Computed properties of CrNi6Si (P4/mmm)

CrNi6Si was built from CrNi6Sn (P4/mmm; itself a constructed crystal) by replacing Sn by Si.

How was it computed?
Structure relaxed by PBEsol in the program VASP. Also run on that structure: r2SCAN (GPAW). Relaxed separately: the machine-learned potential MACE-MPA-0 and MS0 (VASP).

Computing times, on virtual CPUs of a shared Intel Xeon server
Method | k-points | One run
PBEsol (VASP) | 11×11×5 | not given
r2SCAN (GPAW) | 11×11×5 | 11 min on 8 CPUs
MS0 (VASP) | 11×11×5 | not given
MACE-MPA-0 | n/a | under 1 s on 1 CPU
PBEsol+DMFT (w2dynamics) | 14×14×8 | not given
One run is the wall time to compute the 8-atom cell from scratch, at fixed geometry with those k-points, plus any analysis of its bands, orbitals and charges, which differs between methods. DMFT's k-points and times are for primitive cells, which can have fewer atoms, and one run covers its bands and all the iterations of its loop.

MS0 is the first meta-GGA “made simple”. The density of states is a broadened average over interpolated bands, and can be 20% or more from the value at the Fermi level itself. Bulk CrNi6Si was computed with parallel spins. At its relaxed geometry under PBEsol, one antiparallel start ends about 60 meV per magnetic atom higher, and no other order was tried.

What does the calculation predict?
Formation energy (eV/atom): PBEsol gives −0.257, MACE-MPA-0 gives −0.211
Spin moment per atom (μB): PBEsol gives 0.24, r2SCAN gives 0.31, MS0 gives 0.54
Volume per atom (Å³): PBEsol gives 10.51, MACE-MPA-0 gives 10.99
Bulk modulus (GPa): MACE-MPA-0 gives 200
Density of states at E_F (states/eV per atom): PBEsol gives 0.93, r2SCAN gives 0.92, MS0 gives 0.86

It has no band gap in PBEsol, and the states at the Fermi level are mainly Ni d and Cr d. Dynamical mean-field theory (PBEsol+DMFT in w2dynamics; U = 4.5 eV and J = 0.7 eV on Cr d; U = 8.5 eV and J = 0.93 eV on Ni d) describes the paramagnet at 600 K. Such results depend on U and J. The paramagnet is a metal whose carriers scatter strongly off the large moments of Cr, so no mass enhancement is given. It has unscreened d moments of up to 2.2 μB.

What is known of its stability?
At 0 K, MACE-MPA-0 finds no imaginary vibration in a supercell of 64 atoms.

Where are the atoms?
The crystal is tetragonal (P4/mmm). Its primitive cell in fractional coordinates:
a, b, c = 3.478, 3.478, 6.947 Å; α, β, γ = 90°, 90°, 90°
Cr 0 0 0
Ni 0.5 0.5 0
Ni 0.5 0.5 0.5
Ni 0 0.5 0.2513
Ni 0 0.5 0.7487
Ni 0.5 0 0.2513
Ni 0.5 0 0.7487
Si 0 0 0.5